Relaxed structures: Pnma YScO3(100) on I4mm BaSrTi2O6(100) [perovskite (110)]

1 cell of YScO3(100) on 1 of BaSrTi2O6(100), with [001] along [010]; the film is strained by +3.0% and +0.5% in the plane and −1.1% along its normal. The learned potential PET-MAD placed the film on the substrate, for up to three pairs of terminations. DFT then relaxed up to 6 Å on each side of the interface, with the rest of the substrate held and the rest of the film rigid, and the same atoms of each slab alone.

The interface (7 Ba, 84 O, 14 Sc, 7 Sr, 14 Ti and 14 Y atoms), relaxed in r2SCAN+rVV10:
140
Lattice="5.5771 0 0 0 7.928 0 0 0 51.84" pbc="T T F"
O 1.207 2.054 6.773
O 4.337 5.779 6.772
Ba 5.574 7.88 7.695
O 2.77 7.865 7.818
Ti 2.512 1.963 7.934
O 2.804 3.895 7.932
Sr 5.548 3.917 7.944
Ti 3.041 5.895 7.941
O 4.341 1.905 9.148
O 1.213 5.858 9.127
O 1.497 1.866 9.423
O 4.062 5.955 9.428
Ti 5.515 1.982 10.658
Ba 2.774 3.931 10.699
O 5.566 3.871 10.654
Ti 0.052 5.98 10.655
O 0.016 7.843 10.666
Sr 2.796 7.917 10.69
O 1.398 1.908 12.061
O 4.179 1.908 12.061
O 1.391 5.872 12.068
O 4.186 5.872 12.068
Ti 2.788 1.984 13.459
O 2.788 3.88 13.459
Sr 0 3.954 13.459
Ti 2.788 5.948 13.459
O 2.788 7.844 13.459
Ba 0 7.895 13.459
O 1.391 5.872 14.849
O 4.186 5.872 14.849
O 1.398 1.908 14.856
O 4.179 1.908 14.856
Ti 0 1.984 16.247
O 0 3.88 16.247
Ba 2.788 3.931 16.247
Ti 0 5.948 16.247
O 0 7.844 16.247
Sr 2.788 7.918 16.247
O 1.398 1.908 17.638
O 4.179 1.908 17.638
O 1.391 5.872 17.645
O 4.186 5.872 17.645
Ti 2.788 1.984 19.036
O 2.788 3.88 19.036
Sr 0 3.954 19.036
Ti 2.788 5.948 19.036
O 2.788 7.844 19.036
Ba 0 7.895 19.036
O 1.386 1.918 20.411
O 4.165 1.887 20.448
O 1.376 5.861 20.404
O 4.17 5.894 20.444
Ti 0.006 1.974 21.814
Ba 2.805 3.929 21.821
O 5.553 3.876 21.787
Ti 0.013 5.961 21.817
O 0.048 7.846 21.828
Sr 2.786 7.912 21.83
O 1.431 1.968 23.164
O 1.415 5.826 23.162
O 4.221 1.877 23.258
O 4.212 5.92 23.27
Sr 0.006 3.924 24.392
O 2.632 7.859 24.536
Ti 2.751 5.951 24.644
Ba 5.538 7.888 24.624
Ti 2.749 1.932 24.651
O 3.127 3.885 24.738
O 1.293 2.335 25.793
O 1.311 5.48 25.795
O 3.85 1.606 26.264
O 3.86 6.195 26.264
Y 2.759 3.918 27.078
O 0.734 7.875 27.25
Sc 0.062 1.901 27.42
Sc 0.066 5.92 27.416
O 4.949 3.91 27.64
Y 2.901 7.871 27.669
O 1.721 2.492 28.523
O 1.722 5.335 28.525
O 4.505 1.387 29.087
O 4.506 6.434 29.085
Y 0.16 3.912 29.868
O 2.127 7.876 29.858
Sc 2.831 1.928 30.202
Sc 2.832 5.895 30.204
O 3.564 3.911 30.503
Y 5.536 7.874 30.494
O 1.125 2.463 31.29
O 1.125 5.36 31.29
O 3.913 1.402 31.924
O 3.913 6.422 31.923
Y 2.757 3.911 32.684
O 0.776 7.875 32.684
Sc 0.056 1.93 33.009
Sc 0.055 5.892 33.009
O 4.912 3.911 33.334
Y 2.931 7.875 33.334
O 1.774 2.458 34.096
O 1.775 5.364 34.096
O 4.562 1.401 34.75
O 4.565 6.42 34.751
Y 0.143 3.911 35.511
O 2.124 7.875 35.51
Sc 2.844 1.929 35.837
Sc 2.844 5.893 35.835
O 3.565 3.911 36.162
Y 5.546 7.875 36.161
O 1.126 2.459 36.923
O 1.124 5.364 36.922
O 3.913 1.402 37.577
O 3.913 6.422 37.576
Y 2.757 3.911 38.338
O 0.776 7.875 38.337
Sc 0.056 1.93 38.663
Sc 0.055 5.892 38.663
O 4.912 3.911 38.988
Y 2.931 7.875 38.987
O 1.774 2.458 39.75
O 1.775 5.364 39.749
O 4.532 1.391 40.354
O 4.532 6.434 40.353
Y 0.149 3.911 41.133
O 2.154 7.877 41.264
Sc 2.88 1.949 41.49
Sc 2.88 5.874 41.49
Y 5.482 7.874 41.832
O 3.575 3.913 41.854
O 1.105 2.429 42.491
O 1.1 5.398 42.486
O 4.036 1.386 43.169
O 4.035 6.439 43.167
Y 2.952 3.91 44.131
O 0.607 7.876 44.054
Sc 0.26 2.047 44.237
Sc 0.261 5.776 44.236
Y 2.736 7.876 44.367
O 5.053 3.912 44.639
O 2.088 2.073 45.072
O 2.089 5.749 45.068

The strained slab of Pnma YScO3(100) alone (42 O, 14 Sc and 14 Y atoms), relaxed in r2SCAN+rVV10:
70
Lattice="5.5771 0 0 0 7.928 0 0 0 32" pbc="T T F"
O 3.611 1.782 6.77
O 3.611 6.04 6.778
O 0.646 7.873 7.196
Y 2.963 3.909 7.474
Sc 5.437 1.805 7.602
Sc 5.438 6.012 7.604
Y 2.745 7.878 7.716
O 5.1 3.908 7.769
O 1.653 2.461 8.664
O 1.653 5.35 8.666
O 4.583 1.421 9.345
O 4.592 6.383 9.354
Y 0.206 3.911 10
O 2.111 7.87 9.985
Sc 2.809 1.905 10.347
Sc 2.811 5.91 10.346
O 3.536 3.906 10.546
Y 5.541 7.871 10.712
O 1.156 2.465 11.477
O 1.159 5.348 11.48
O 3.912 1.398 12.089
O 3.913 6.418 12.088
Y 2.756 3.907 12.85
O 0.775 7.871 12.849
Sc 0.055 1.926 13.175
Sc 0.054 5.888 13.175
O 4.911 3.907 13.5
Y 2.93 7.871 13.499
O 1.773 2.454 14.262
O 1.774 5.36 14.261
O 4.562 1.397 14.915
O 4.564 6.416 14.916
Y 0.142 3.907 15.677
O 2.123 7.871 15.676
Sc 2.843 1.925 16.002
Sc 2.843 5.889 16.001
O 3.564 3.907 16.327
Y 5.545 7.871 16.327
O 1.125 2.455 17.089
O 1.123 5.36 17.088
O 3.912 1.398 17.743
O 3.913 6.418 17.742
Y 2.756 3.907 18.503
O 0.775 7.871 18.503
Sc 0.055 1.926 18.828
Sc 0.054 5.888 18.829
O 4.911 3.907 19.154
Y 2.93 7.871 19.153
O 1.773 2.454 19.915
O 1.774 5.36 19.915
O 4.532 1.387 20.52
O 4.531 6.43 20.518
Y 0.148 3.907 21.299
O 2.153 7.873 21.429
Sc 2.88 1.945 21.656
Sc 2.879 5.87 21.655
O 3.574 3.909 22.019
Y 5.481 7.87 21.998
O 1.104 2.425 22.656
O 1.099 5.394 22.652
O 4.035 1.382 23.335
O 4.034 6.435 23.333
O 0.606 7.872 24.22
Y 2.951 3.906 24.296
Sc 0.26 2.044 24.402
Sc 0.26 5.772 24.401
Y 2.735 7.872 24.533
O 5.052 3.908 24.804
O 2.087 2.069 25.238
O 2.088 5.745 25.234
